Relaxed point defects in Sc2Se3 (Fddd)

Each is one defect in a periodic cell, named by the atoms that it adds and removes. Nearby atoms may have rearranged, and its site needn't be the most stable one. Unless it was free, the lattice is the bulk crystal's, which may come from another functional.

Hf in place of one Sc atom (HfSc47Se72, charge +1), relaxed in r2SCAN:
120
Lattice="-7.7251 -5.4397 11.5431 7.7251 -5.4397 11.5431 3.8625 10.8794 11.5431" pbc="T T T"
Se 1.006 -1.331 4.771
Sc 0.964 1.361 4.828
Sc 2.896 -1.363 6.749
Se 2.861 1.331 6.77
Se -0.932 1.384 6.769
Sc -2.876 -4.093 8.686
Sc 4.809 -4.068 8.686
Se -2.928 -1.37 8.661
Se 0.996 -1.359 8.66
Se 4.794 -1.357 8.664
Sc 0.965 1.361 8.691
Se 0.932 4.082 8.662
Se 2.861 -4.055 10.55
Se 2.934 1.332 10.541
Se -1.004 1.386 10.541
Se -4.88 -4.06 10.584
Se -0.929 -4.104 10.552
Se 6.81 -4.095 10.585
Sc 2.89 -1.361 10.577
Se 2.862 6.828 10.55
Hf -6.761 -4.079 12.503
Sc 0.968 -4.08 12.522
Se 1 -1.388 12.546
Se -2.935 -1.333 12.548
Se 4.787 -1.332 12.548
Sc -2.891 1.362 12.515
Sc 4.823 1.362 12.512
Se 0.928 4.107 12.548
Sc 0.96 6.796 12.514
Se 4.865 4.052 12.55
Se -4.881 -4.082 14.385
Se -0.932 -4.082 14.434
Se 2.866 -4.08 14.435
Se 6.81 -4.077 14.386
Sc -0.962 -1.362 14.405
Sc 6.731 -1.321 14.42
Se -1.004 1.358 14.436
Se 2.93 1.357 14.434
Se 6.726 1.363 14.433
Sc 2.895 4.07 14.404
Se 2.865 6.798 14.433
Sc -0.959 -6.799 14.461
Sc 2.889 -1.362 14.46
Sc -4.814 -1.324 14.47
Sc -0.967 4.08 14.461
Sc 6.757 4.078 14.462
Sc 2.884 9.488 14.472
Se -2.928 -6.823 16.325
Se 1.002 -6.775 16.323
Se 4.794 -6.826 16.319
Se 0.926 -1.389 16.321
Se 8.65 -1.388 16.312
Se -2.865 -1.335 16.317
Se 4.858 -1.338 16.324
Se 4.79 4.049 16.32
Se 1.004 4.108 16.32
Sc 0.966 -4.082 16.35
Sc -2.9 1.365 16.355
Sc 4.822 1.36 16.356
Sc 0.963 6.794 16.351
Sc 2.894 -6.797 18.289
Se -0.927 -4.057 18.32
Se 2.86 -4.108 18.321
Sc -0.962 -1.364 18.293
Sc 6.76 -1.357 18.291
Se -1.006 1.329 18.319
Se 6.725 1.333 18.319
Se -4.794 1.389 18.322
Se 2.933 1.388 18.322
Sc 2.899 4.08 18.291
Se -0.926 6.827 18.333
Se 2.859 6.777 18.323
Se 6.798 6.823 18.324
Se 1.005 -6.804 20.211
Sc -2.89 -4.073 20.178
Sc 0.963 -4.077 20.232
Sc 4.826 -4.077 20.176
Se -2.865 -1.356 20.205
Se 0.934 -1.364 20.207
Se 4.861 -1.365 20.204
Sc -2.895 1.358 20.231
Sc 0.964 1.355 20.178
Sc 4.83 1.358 20.233
Sc 8.688 1.358 20.177
Se -2.938 4.088 20.21
Se 0.996 4.078 20.209
Se 4.798 4.078 20.206
Se 8.721 4.092 20.205
Sc 4.827 6.797 20.181
Sc 2.916 -6.78 22.109
Se -1.002 -4.054 22.092
Se 2.93 -4.104 22.093
Sc -0.966 -1.36 22.124
Sc 6.757 -1.36 22.123
Se -0.93 1.333 22.091
Se 6.796 1.332 22.091
Se 2.861 1.389 22.088
Sc 2.9 4.079 22.12
Sc 10.601 4.064 22.11
Se 0.986 -6.854 24.079
Se 4.863 -1.389 24.092
Se 0.927 -1.333 24.095
Sc 0.973 1.358 24.053
Se -2.919 4.135 24.079
Se 1.006 4.051 24.094
Se 4.793 4.106 24.09
Se 8.728 4.052 24.096
Sc 2.895 -1.351 25.949
Se 2.925 -4.076 25.973
Se -0.93 1.357 25.978
Se 2.863 1.361 25.981
Se 6.794 1.363 25.979
Sc -0.939 4.043 25.963
Sc 6.752 4.083 25.95
Se 4.789 -1.385 27.862
Se 0.999 -1.327 27.864
Sc 0.97 1.359 27.896
Sc 2.897 -1.361 29.828
Se 2.858 1.337 29.877
Sc 4.828 1.361 31.711

Mg in place of one Sc atom (MgSc23Se36, charge -1), relaxed in r2SCAN:
60
Lattice="0 -10.8794 0 0 -5.4397 11.5431 -11.5876 -5.4397 0" pbc="T T T"
Mg -10.62 -14.955 1.03
Se -10.578 -12.275 0.995
Se -2.86 -12.26 0.997
Se -6.794 -12.208 0.993
Sc -6.766 -9.514 0.967
Se -10.663 -6.756 0.993
Se -6.717 -6.82 0.995
Se -2.936 -6.771 0.988
Sc -2.889 -4.075 0.969
Sc -8.709 -6.759 2.837
Sc -0.95 -6.825 2.835
Se -8.699 -14.949 2.925
Sc -8.704 -12.257 2.892
Sc -4.83 -12.234 2.857
Sc -0.946 -12.207 2.894
Se -8.651 -9.511 2.879
Se -4.861 -9.512 2.878
Se -0.956 -9.521 2.921
Sc -4.824 -6.794 2.91
Se -4.794 -4.074 2.879
Se -1.004 -4.08 2.88
Se -10.581 -17.649 4.768
Sc -10.622 -14.955 4.77
Se -10.664 -12.263 4.766
Se -2.939 -12.275 4.763
Se -6.717 -12.2 4.765
Sc -6.765 -9.513 4.793
Se -6.798 -6.828 4.76
Se -2.855 -6.766 4.762
Sc -2.887 -4.08 4.795
Sc -8.687 -17.672 6.738
Sc -4.826 -12.237 6.734
Sc -0.966 -6.802 6.739
Se -8.735 -14.985 6.784
Se -4.779 -14.926 6.774
Se -8.656 -9.481 6.756
Se -4.875 -9.548 6.778
Se -0.918 -9.487 6.781
Se -0.998 -4.112 6.759
Se -10.592 -17.672 8.648
Sc -6.758 -14.958 8.627
Se -10.649 -12.238 8.649
Se -6.723 -12.235 8.649
Sc -2.896 -9.508 8.625
Se -6.793 -17.669 8.655
Sc -10.621 -14.958 8.692
Sc -2.868 -14.958 8.694
Se -2.93 -12.23 8.652
Sc -10.621 -9.519 8.652
Sc -6.788 -9.507 8.695
Se -2.861 -6.797 8.654
Se -8.646 -14.993 10.541
Se -0.931 -14.98 10.524
Se -4.866 -14.929 10.538
Se -8.722 -9.495 10.525
Se -4.788 -9.547 10.537
Se -1.01 -9.481 10.541
Sc -8.709 -17.704 10.584
Sc -4.828 -12.238 10.566
Sc -0.946 -6.773 10.583

Mg in place of one Sc atom (MgSc23Se36, charge +1), relaxed in r2SCAN:
60
Lattice="0 -10.8794 0 0 -5.4397 11.5431 -11.5876 -5.4397 0" pbc="T T T"
Mg -10.621 -14.956 0.512
Se -10.58 -12.223 0.948
Se -10.663 -6.811 0.946
Se -6.837 -12.247 1.048
Se -2.816 -12.226 1.049
Sc -6.727 -9.524 0.966
Se -6.748 -6.818 1.016
Se -2.905 -6.775 1.013
Sc -2.929 -4.07 0.969
Sc -8.765 -6.896 2.83
Sc -0.891 -6.699 2.833
Se -9.36 -14.953 2.853
Sc -0.893 -12.343 2.916
Sc -4.827 -12.238 2.867
Sc -8.759 -12.134 2.912
Se -8.668 -9.518 2.881
Se -4.834 -9.519 2.888
Se -0.294 -9.523 2.853
Sc -4.825 -6.798 2.901
Se -4.823 -4.077 2.887
Se -0.986 -4.079 2.882
Se -2.903 -12.259 4.749
Se -6.753 -12.219 4.746
Se -6.844 -6.792 4.716
Se -2.811 -6.808 4.72
Se -10.578 -17.671 4.844
Se -10.666 -12.247 4.846
Sc -6.736 -9.507 4.804
Sc -2.92 -4.091 4.804
Sc -10.62 -14.956 5.213
Se -4.798 -14.927 6.747
Sc -4.827 -12.235 6.738
Se -8.633 -9.489 6.74
Se -4.854 -9.543 6.743
Se -1.02 -4.101 6.734
Sc -8.659 -17.692 6.755
Sc -0.995 -6.78 6.758
Se -8.678 -14.968 6.851
Se -0.975 -9.503 6.851
Sc -10.627 -9.518 8.573
Se -10.573 -17.673 8.66
Se -6.76 -17.678 8.657
Sc -6.71 -14.978 8.676
Sc -2.9 -14.96 8.652
Se -10.667 -12.241 8.662
Se -6.708 -12.247 8.654
Se -2.947 -12.231 8.654
Sc -6.75 -9.517 8.651
Sc -2.949 -9.502 8.676
Se -2.894 -6.799 8.659
Sc -10.62 -14.955 8.806
Se -0.98 -14.965 10.459
Se -8.675 -9.505 10.454
Sc -8.682 -17.695 10.575
Se -8.613 -14.984 10.565
Se -4.838 -14.93 10.572
Sc -4.828 -12.235 10.574
Se -4.815 -9.539 10.576
Se -1.044 -9.486 10.561
Sc -0.974 -6.776 10.577

Sr in place of one Sc atom (Sc23Se36Sr, charge +1), relaxed in r2SCAN:
60
Lattice="0 -10.8794 0 0 -5.4397 11.5431 -11.5876 -5.4397 0" pbc="T T T"
Sc -10.622 -14.958 0.821
Se -10.514 -12.238 0.893
Se -10.726 -6.798 0.89
Se -6.652 -6.895 1.026
Se -3.003 -6.704 1.024
Se -6.668 -12.281 1.051
Se -2.979 -12.194 1.056
Sc -6.522 -9.586 1.101
Sc -3.129 -4.01 1.103
Se -8.657 -14.992 2.689
Se -0.998 -9.481 2.692
Sc -8.71 -6.861 2.746
Sc -8.641 -12.243 2.848
Sc -1.009 -12.233 2.85
Se -8.588 -9.55 2.833
Sc -0.949 -6.737 2.752
Se -1.068 -4.048 2.835
Sc -4.83 -12.235 2.986
Sc -4.825 -6.794 2.998
Se -4.762 -9.51 3.068
Se -4.892 -4.085 3.065
Sc -10.619 -14.957 4.372
Se -10.599 -17.675 4.61
Se -10.64 -12.237 4.608
Se -2.888 -12.265 4.828
Se -6.768 -12.213 4.83
Sc -6.791 -9.514 4.82
Se -6.891 -6.805 4.759
Se -2.764 -6.793 4.763
Sc -2.866 -4.084 4.823
Sc -8.817 -17.726 6.677
Se -9.377 -14.931 6.706
Se -8.711 -9.528 6.707
Se -0.277 -9.544 6.703
Sc -0.83 -6.751 6.678
Se -0.942 -4.07 6.706
Se -4.773 -14.931 6.777
Sc -4.827 -12.239 6.759
Se -4.885 -9.546 6.778
Se -6.803 -17.708 8.502
Se -2.85 -6.769 8.498
Sc -2.805 -14.88 8.612
Sc -6.851 -9.608 8.615
Sc -10.621 -9.517 8.612
Se -10.503 -17.8 8.703
Se -6.737 -12.358 8.652
Se -10.734 -12.117 8.706
Se -2.919 -12.12 8.654
Sc -6.457 -15.049 8.812
Sc -3.201 -9.435 8.81
Sr -10.622 -14.961 9.418
Se -0.967 -14.894 10.514
Se -8.691 -9.589 10.515
Sc -8.52 -17.792 10.564
Se -4.622 -14.933 10.608
Sc -4.827 -12.243 10.604
Se -5.034 -9.549 10.608
Sc -1.133 -6.688 10.562
Se -8.2 -15.122 10.705
Se -1.459 -9.356 10.702

Sr in place of one Sc atom (Sc47Se72Sr, charge -1), relaxed in r2SCAN:
120
Lattice="-7.7251 -5.4397 11.5431 7.7251 -5.4397 11.5431 3.8625 10.8794 11.5431" pbc="T T T"
Sc -0.957 -1.357 2.926
Se 1.006 -1.348 4.782
Sc 0.97 1.351 4.849
Se 3.046 1.252 6.622
Se -1.112 1.465 6.621
Sc 2.926 -1.4 6.744
Sc -2.878 -4.069 8.69
Sc 4.856 -4.08 8.686
Se 1.078 -1.549 8.665
Se 4.848 -1.394 8.652
Se -2.925 -1.345 8.664
Sr 0.964 1.36 8.737
Se 0.853 4.27 8.671
Se -0.909 -4.122 10.544
Se 6.82 -4.106 10.548
Se -4.851 -4.045 10.545
Se 2.907 -4.117 10.57
Sc 2.968 -1.423 10.585
Se 3.127 1.25 10.643
Se -1.198 1.473 10.646
Se 2.838 6.844 10.551
Sc -6.747 -4.082 12.522
Sc 0.98 -4.085 12.509
Se 1.021 -1.394 12.529
Sc 4.917 1.324 12.547
Se 0.9 4.116 12.535
Sc 0.949 6.81 12.513
Se 4.836 -1.378 12.584
Se -2.958 -1.311 12.555
Sc -2.99 1.395 12.552
Se 4.886 4.031 12.554
Se -4.863 -4.086 14.428
Se -0.93 -4.075 14.417
Se 2.868 -4.081 14.434
Se 6.815 -4.086 14.431
Sc 6.773 -1.371 14.433
Sc -0.968 -1.345 14.386
Se -1.035 1.372 14.439
Se 2.946 1.36 14.415
Sc 2.892 4.072 14.384
Se 2.858 6.797 14.421
Sc -0.964 -6.802 14.457
Sc -4.836 -1.371 14.476
Sc 2.905 -1.354 14.457
Se 6.771 1.357 14.489
Sc -0.983 4.084 14.464
Sc 6.759 4.078 14.474
Se -2.915 -6.85 16.301
Se 1.005 -6.771 16.315
Se 4.791 -6.831 16.318
Sc 0.962 -4.075 16.338
Se 0.921 -1.38 16.304
Se 8.665 -1.395 16.347
Se -2.852 -1.331 16.315
Se 4.848 -1.304 16.314
Se 0.999 4.103 16.306
Se 4.771 4.066 16.31
Sc 0.975 6.796 16.349
Sc -2.917 1.361 16.366
Sc 4.816 1.371 16.35
Sc 2.902 -6.795 18.289
Se -0.91 -4.051 18.303
Se 2.841 -4.106 18.302
Sc -0.968 -1.362 18.287
Sc 6.732 -1.322 18.29
Se -1.021 1.332 18.327
Se -4.804 1.397 18.335
Se 2.907 1.391 18.31
Se 6.68 1.385 18.312
Sc 2.882 4.079 18.283
Se -0.913 6.83 18.321
Se 2.87 6.762 18.317
Se 6.839 6.776 18.307
Se 1.001 -6.806 20.196
Sc -2.865 -4.119 20.164
Sc 0.967 -4.081 20.22
Sc 4.797 -4.042 20.164
Se -2.868 -1.377 20.206
Se 0.93 -1.354 20.197
Se 4.809 -1.326 20.198
Sc -2.916 1.345 20.244
Sc 0.951 1.362 20.176
Sc 4.801 1.36 20.228
Sc 8.636 1.434 20.186
Se 4.78 4.045 20.201
Se -2.924 4.075 20.215
Se 0.99 4.083 20.206
Se 8.735 4.116 20.214
Sc 4.878 6.727 20.177
Sc 2.891 -6.79 22.117
Se -0.952 -4.056 22.087
Se 2.883 -4.104 22.089
Sc -0.963 -1.372 22.118
Sc 6.689 -1.293 22.129
Se -0.937 1.325 22.095
Se 2.837 1.387 22.09
Se 6.744 1.402 22.118
Sc 2.887 4.076 22.123
Sc 10.631 4.086 22.132
Se 1.005 -6.832 24.103
Se 0.924 -1.334 24.102
Se 4.819 -1.343 24.128
Sc 0.96 1.355 24.063
Se 1 4.048 24.089
Se -2.928 4.101 24.095
Se 4.79 4.101 24.089
Se 8.734 4.061 24.1
Sc 6.76 4.083 25.948
Se 2.876 -4.079 26.032
Sc 2.883 -1.356 25.972
Se -0.931 1.356 25.98
Se 2.867 1.356 25.969
Se 6.791 1.367 25.988
Sc -0.964 4.08 25.953
Se 4.79 -1.384 27.878
Se 0.999 -1.333 27.881
Sc 0.979 1.355 27.891
Sc 2.906 -1.359 29.839
Se 2.887 1.329 29.855
Sc 4.844 1.356 31.72

Ca in place of one Sc atom (CaSc23Se36, charge +1), relaxed in r2SCAN:
60
Lattice="0 -10.8794 0 0 -5.4397 11.5431 -11.5876 -5.4397 0" pbc="T T T"
Ca -10.624 -14.953 0.549
Se -6.835 -12.243 1.046
Se -2.818 -12.23 1.05
Se -10.553 -12.102 0.983
Sc -6.725 -9.518 0.971
Se -10.689 -6.929 0.981
Se -6.751 -6.814 1.011
Se -2.9 -6.779 1.009
Sc -2.934 -4.074 0.975
Sc -8.771 -6.893 2.838
Sc -0.886 -6.705 2.842
Sc -0.899 -12.348 2.934
Sc -4.829 -12.236 2.862
Sc -8.752 -12.128 2.927
Se -8.648 -9.512 2.895
Se -4.822 -9.518 2.875
Sc -4.825 -6.798 2.891
Se -4.836 -4.077 2.875
Se -1.007 -4.086 2.897
Se -9.319 -14.95 3.001
Se -0.333 -9.527 3
Se -6.745 -12.215 4.749
Se -6.834 -6.784 4.716
Se -2.82 -6.816 4.72
Se -2.912 -12.263 4.751
Sc -6.721 -9.5 4.79
Sc -2.935 -4.097 4.789
Se -10.574 -17.676 4.866
Se -10.669 -12.241 4.867
Sc -10.62 -14.957 5.298
Se -4.839 -14.928 6.706
Sc -4.827 -12.235 6.728
Se -8.617 -9.484 6.708
Se -4.814 -9.544 6.702
Se -1.037 -4.109 6.705
Sc -8.644 -17.686 6.753
Sc -1.008 -6.789 6.755
Se -8.667 -14.958 6.887
Se -0.985 -9.514 6.888
Sc -10.626 -9.519 8.51
Se -6.733 -17.655 8.643
Sc -2.953 -14.977 8.593
Se -6.703 -12.231 8.645
Se -2.952 -12.244 8.644
Sc -6.7 -9.498 8.592
Se -2.919 -6.82 8.644
Se -10.567 -17.67 8.661
Sc -6.701 -14.958 8.68
Se -10.673 -12.244 8.664
Sc -2.955 -9.518 8.681
Sc -10.62 -14.956 8.835
Se -1.052 -14.995 10.346
Se -8.605 -9.476 10.342
Sc -8.649 -17.678 10.551
Se -8.602 -14.972 10.568
Se -4.836 -14.929 10.57
Sc -4.827 -12.237 10.568
Se -4.818 -9.543 10.572
Se -1.054 -9.5 10.567
Sc -1.005 -6.796 10.554

Ca in place of one Sc atom (CaSc47Se72, charge -1), relaxed in r2SCAN:
120
Lattice="-7.7251 -5.4397 11.5431 7.7251 -5.4397 11.5431 3.8625 10.8794 11.5431" pbc="T T T"
Sc -0.961 -1.355 2.924
Se 1.004 -1.339 4.779
Sc 0.968 1.359 4.851
Se 2.979 1.279 6.676
Se -1.046 1.44 6.674
Sc 2.905 -1.378 6.753
Sc -2.888 -4.07 8.69
Sc 4.844 -4.084 8.69
Se 1.043 -1.477 8.666
Se 4.822 -1.384 8.659
Se -2.932 -1.349 8.663
Ca 0.965 1.359 8.711
Se 0.888 4.196 8.663
Se -4.858 -4.051 10.548
Se -0.92 -4.12 10.547
Se 2.851 6.842 10.548
Se 2.889 -4.092 10.564
Se 6.81 -4.102 10.552
Sc 2.928 -1.393 10.579
Se 3.044 1.282 10.612
Se -1.115 1.437 10.612
Sc -6.752 -4.082 12.526
Sc 0.974 -4.085 12.513
Se 1.013 -1.395 12.541
Sc 4.872 1.337 12.53
Sc -2.948 1.382 12.528
Se 0.913 4.116 12.542
Sc 0.958 6.809 12.512
Se 4.812 -1.359 12.571
Se -2.947 -1.322 12.559
Se 4.877 4.042 12.559
Se -4.864 -4.082 14.435
Se -0.928 -4.078 14.428
Se 2.863 -4.08 14.437
Se 6.807 -4.083 14.436
Sc -0.964 -1.353 14.397
Sc 6.763 -1.365 14.422
Se -1.026 1.365 14.441
Se 2.941 1.36 14.431
Sc 2.891 4.075 14.397
Se 2.858 6.798 14.429
Sc -0.969 -6.801 14.459
Sc -4.838 -1.366 14.471
Sc 2.903 -1.355 14.462
Se 6.75 1.358 14.47
Sc -0.973 4.081 14.464
Sc 6.764 4.076 14.469
Se -2.924 -6.844 16.31
Se 1.001 -6.772 16.315
Se 4.791 -6.829 16.319
Se 0.927 -1.384 16.314
Se 8.658 -1.389 16.335
Se -2.857 -1.328 16.314
Se 4.854 -1.315 16.315
Se 1 4.106 16.317
Se 4.783 4.059 16.31
Sc 0.963 -4.077 16.352
Sc -2.911 1.362 16.363
Sc 4.825 1.364 16.356
Sc 0.972 6.798 16.354
Sc 2.898 -6.797 18.286
Se 2.852 -4.109 18.313
Se -0.922 -4.048 18.313
Sc -0.966 -1.36 18.284
Sc 6.751 -1.343 18.292
Se -1.008 1.334 18.324
Se -4.801 1.397 18.33
Se 2.916 1.383 18.317
Se 6.7 1.364 18.318
Sc 2.895 4.073 18.285
Se -0.923 6.827 18.321
Se 2.865 6.759 18.321
Se 6.824 6.796 18.315
Se 1.003 -6.804 20.203
Sc -2.899 -4.106 20.172
Sc 0.966 -4.081 20.224
Sc 4.831 -4.054 20.17
Se -2.863 -1.371 20.204
Se 0.929 -1.355 20.201
Se 4.834 -1.337 20.199
Sc -2.906 1.349 20.235
Sc 0.958 1.362 20.18
Sc 4.818 1.362 20.229
Sc 8.657 1.39 20.183
Se -2.929 4.075 20.212
Se 0.999 4.085 20.206
Se 4.786 4.064 20.206
Se 8.731 4.096 20.21
Sc 4.861 6.769 20.18
Sc 2.895 -6.796 22.125
Se -0.977 -4.051 22.087
Se 2.907 -4.109 22.085
Sc -0.967 -1.366 22.123
Sc 6.728 -1.328 22.117
Se -0.934 1.332 22.094
Se 2.849 1.384 22.092
Se 6.766 1.373 22.108
Sc 2.894 4.075 22.126
Sc 10.623 4.088 22.129
Se 1.002 -6.831 24.099
Se 4.842 -1.361 24.116
Se 0.927 -1.333 24.095
Sc 0.964 1.357 24.062
Se 1 4.05 24.09
Se -2.931 4.103 24.096
Se 4.791 4.102 24.094
Se 8.73 4.061 24.098
Se 2.902 -4.078 26.012
Sc 2.887 -1.359 25.962
Se -0.93 1.358 25.98
Se 2.865 1.359 25.973
Se 6.796 1.364 25.985
Sc -0.964 4.083 25.954
Sc 6.759 4.083 25.95
Se 4.79 -1.385 27.869
Se 1.001 -1.338 27.876
Sc 0.972 1.354 27.894
Sc 2.901 -1.357 29.836
Se 2.877 1.334 29.859
Sc 4.836 1.357 31.724

Na in place of one Sc atom (NaSc23Se36, charge -2), relaxed in r2SCAN:
60
Lattice="0 -10.8794 0 0 -5.4397 11.5431 -11.5876 -5.4397 0" pbc="T T T"
Sc -6.743 -9.552 0.94
Sc -2.911 -4.046 0.943
Sc -10.624 -14.957 0.959
Se -10.576 -12.263 1.002
Se -6.785 -12.248 1.017
Se -2.868 -12.231 1.016
Se -10.665 -6.773 1
Se -6.71 -6.843 0.999
Se -2.943 -6.757 0.996
Se -8.745 -14.97 2.882
Sc -8.682 -12.258 2.914
Sc -4.828 -12.241 2.858
Sc -0.971 -12.221 2.914
Se -8.644 -9.534 2.878
Se -4.85 -9.526 2.895
Se -0.911 -9.51 2.882
Sc -8.691 -6.806 2.852
Sc -4.825 -6.799 2.914
Sc -0.967 -6.794 2.852
Se -4.806 -4.077 2.894
Se -1.009 -4.067 2.882
Se -6.797 -6.853 4.749
Se -10.588 -17.658 4.763
Se -10.657 -12.264 4.763
Se -2.939 -12.263 4.775
Se -6.717 -12.217 4.774
Sc -6.758 -9.523 4.804
Se -2.857 -6.746 4.751
Sc -2.897 -4.075 4.804
Sc -10.62 -14.959 4.889
Se -8.605 -15.038 6.661
Sc -4.827 -12.239 6.749
Se -1.049 -9.44 6.659
Sc -8.71 -17.672 6.768
Se -4.772 -14.921 6.776
Se -4.882 -9.557 6.777
Se -8.636 -9.504 6.757
Sc -0.94 -6.808 6.772
Se -1.019 -4.097 6.754
Sc -6.814 -14.985 8.618
Sc -10.624 -9.52 8.638
Sc -2.842 -9.495 8.619
Se -10.568 -17.766 8.652
Se -6.773 -17.706 8.652
Na -10.624 -14.962 8.676
Sc -2.884 -14.944 8.678
Se -6.732 -12.256 8.653
Se -10.671 -12.154 8.653
Se -2.922 -12.225 8.653
Sc -6.768 -9.538 8.679
Se -2.883 -6.774 8.651
Sc -8.705 -17.672 10.534
Se -4.843 -14.926 10.524
Se -4.809 -9.556 10.527
Sc -0.95 -6.81 10.533
Se -8.565 -15.022 10.595
Se -0.948 -14.977 10.565
Sc -4.826 -12.241 10.56
Se -8.709 -9.504 10.561
Se -1.092 -9.459 10.596

Na in place of one Sc atom (NaSc23Se36), relaxed in r2SCAN:
60
Lattice="0 -10.8794 0 0 -5.4397 11.5431 -11.5876 -5.4397 0" pbc="T T T"
Se -10.675 -6.745 0.945
Sc -10.621 -14.932 0.957
Se -6.765 -12.265 1.026
Se -10.551 -12.235 0.963
Se -2.896 -12.206 1.03
Sc -6.691 -9.553 0.993
Se -6.693 -6.843 0.991
Se -2.913 -6.749 0.969
Sc -2.971 -4.031 0.971
Se -0.96 -9.512 2.843
Sc -8.71 -6.823 2.789
Sc -0.95 -6.766 2.833
Sc -8.692 -12.266 2.915
Sc -4.817 -12.26 2.885
Sc -0.964 -12.249 2.9
Se -8.626 -9.549 2.883
Se -4.8 -9.534 2.919
Sc -4.775 -6.805 2.863
Se -4.839 -4.082 2.916
Se -1.024 -4.068 2.871
Se -8.774 -14.983 2.953
Se -10.568 -17.717 4.715
Se -6.746 -6.861 4.693
Se -2.848 -6.744 4.735
Sc -10.785 -15.014 4.825
Se -10.65 -12.326 4.777
Se -6.737 -12.262 4.791
Se -2.928 -12.268 4.779
Sc -6.703 -9.598 4.76
Sc -2.913 -4.077 4.79
Sc -8.473 -7.088 6.561
Se -8.643 -9.645 6.735
Se -1.051 -9.413 6.727
Sc -0.982 -6.792 6.735
Se -1.01 -4.041 6.73
Se -4.826 -14.941 6.77
Sc -4.823 -12.256 6.755
Se -4.893 -9.579 6.772
Se -9.018 -15.462 7.078
Se -10.288 -17.251 8.373
Se -6.697 -17.774 8.629
Se -6.745 -12.323 8.649
Se -2.919 -12.204 8.646
Se -10.703 -12.061 8.643
Sc -10.658 -9.556 8.558
Sc -2.892 -9.466 8.628
Se -2.9 -6.735 8.632
Sc -6.67 -15.037 8.739
Sc -2.875 -14.913 8.653
Sc -6.759 -9.592 8.69
Na -10.745 -14.666 9.023
Se -0.912 -14.852 10.499
Se -4.859 -9.569 10.542
Se -8.793 -9.395 10.481
Sc -8.563 -17.605 10.58
Se -8.483 -14.986 10.643
Se -4.774 -14.944 10.57
Sc -4.814 -12.241 10.563
Se -1.188 -9.389 10.646
Sc -1.041 -6.727 10.566

Cu in place of one Sc atom (CuSc23Se36, charge -2), relaxed in r2SCAN:
60
Lattice="0 -10.8794 0 0 -5.4397 11.5431 -11.5876 -5.4397 0" pbc="T T T"
Sc -6.781 -9.524 0.943
Sc -2.87 -4.043 0.943
Sc -10.627 -14.944 0.965
Se -10.584 -12.249 1.025
Se -6.795 -12.224 1.028
Se -2.85 -12.231 1.021
Se -10.657 -6.761 1.015
Se -6.711 -6.819 1.022
Se -2.939 -6.756 1.017
Se -8.737 -14.95 2.882
Sc -8.683 -12.241 2.928
Sc -4.819 -12.229 2.86
Sc -0.968 -12.214 2.922
Se -8.646 -9.515 2.909
Se -4.861 -9.513 2.903
Se -0.92 -9.499 2.885
Sc -8.693 -6.788 2.87
Sc -4.822 -6.789 2.937
Sc -0.971 -6.781 2.874
Se -4.798 -4.068 2.9
Se -1.003 -4.06 2.911
Se -10.586 -17.647 4.773
Se -10.658 -12.251 4.78
Se -2.94 -12.26 4.787
Se -6.711 -12.201 4.782
Sc -6.746 -9.507 4.826
Se -6.799 -6.837 4.771
Se -2.851 -6.751 4.781
Sc -2.912 -4.074 4.821
Sc -10.622 -14.938 4.861
Se -8.611 -15 6.664
Se -1.057 -9.46 6.667
Sc -8.72 -17.657 6.793
Se -4.788 -14.908 6.805
Sc -4.827 -12.225 6.766
Se -8.634 -9.48 6.782
Se -4.87 -9.542 6.805
Sc -0.909 -6.792 6.81
Se -1.022 -4.092 6.77
Cu -10.649 -15.609 7.686
Sc -10.628 -9.55 8.646
Se -10.611 -17.74 8.703
Se -6.794 -17.673 8.675
Sc -6.826 -14.955 8.685
Sc -2.887 -14.959 8.7
Se -10.642 -12.19 8.652
Se -6.726 -12.23 8.677
Se -2.928 -12.236 8.676
Sc -6.765 -9.513 8.701
Sc -2.83 -9.504 8.684
Se -2.872 -6.788 8.666
Se -4.85 -14.916 10.548
Sc -0.908 -6.837 10.523
Sc -8.716 -17.61 10.569
Se -8.616 -14.979 10.586
Se -0.941 -14.989 10.575
Sc -4.823 -12.229 10.588
Se -8.723 -9.461 10.564
Se -4.804 -9.543 10.555
Se -1.041 -9.469 10.585

Cu in place of one Sc atom (CuSc23Se36, atomic moments summing to 1.5 μB), loosely relaxed in r2SCAN:
60
Lattice="0 -10.8794 0 0 -5.4397 11.5431 -11.5876 -5.4397 0" pbc="T T T"
Se -10.599 -12.455 1.001
Se -2.865 -12.257 1.005
Se -6.813 -12.209 1.002
Sc -6.773 -9.516 0.952
Se -6.736 -6.819 0.995
Se -2.944 -6.763 0.993
Se -10.675 -6.574 1.006
Sc -2.91 -4.068 0.958
Cu -10.656 -14.957 1.131
Se -8.808 -14.942 2.848
Sc -4.84 -12.233 2.845
Sc -8.712 -6.804 2.841
Sc -0.969 -6.776 2.841
Sc -0.976 -12.262 2.917
Sc -8.707 -12.21 2.91
Se -8.692 -9.51 2.859
Se -4.882 -9.514 2.885
Se -0.881 -9.524 2.851
Sc -4.838 -6.791 2.901
Se -4.801 -4.073 2.886
Se -0.986 -4.076 2.865
Se -10.596 -17.645 4.772
Se -10.672 -12.258 4.771
Se -2.941 -12.255 4.762
Se -6.74 -12.208 4.755
Sc -6.785 -9.509 4.805
Se -6.821 -6.812 4.751
Se -2.857 -6.771 4.756
Sc -2.898 -4.077 4.809
Sc -10.631 -14.95 4.855
Sc -8.706 -17.679 6.742
Sc -4.842 -12.23 6.749
Sc -0.967 -6.782 6.749
Se -8.734 -14.981 6.776
Se -4.785 -14.913 6.772
Se -8.669 -9.479 6.762
Se -4.886 -9.542 6.762
Se -0.943 -9.481 6.775
Se -1.003 -4.101 6.763
Se -6.796 -17.669 8.643
Sc -6.762 -14.96 8.637
Sc -2.922 -9.503 8.637
Se -2.878 -6.79 8.647
Se -10.599 -17.675 8.657
Sc -10.634 -14.956 8.702
Sc -2.866 -14.947 8.7
Se -10.658 -12.237 8.662
Se -6.74 -12.243 8.652
Se -2.939 -12.22 8.654
Sc -10.628 -9.518 8.681
Sc -6.796 -9.511 8.69
Se -8.672 -15.006 10.55
Se -0.938 -14.958 10.545
Se -4.875 -14.922 10.542
Se -8.722 -9.504 10.528
Se -4.8 -9.535 10.544
Se -1.012 -9.456 10.548
Sc -8.697 -17.729 10.559
Sc -4.842 -12.229 10.562
Sc -0.976 -6.735 10.562
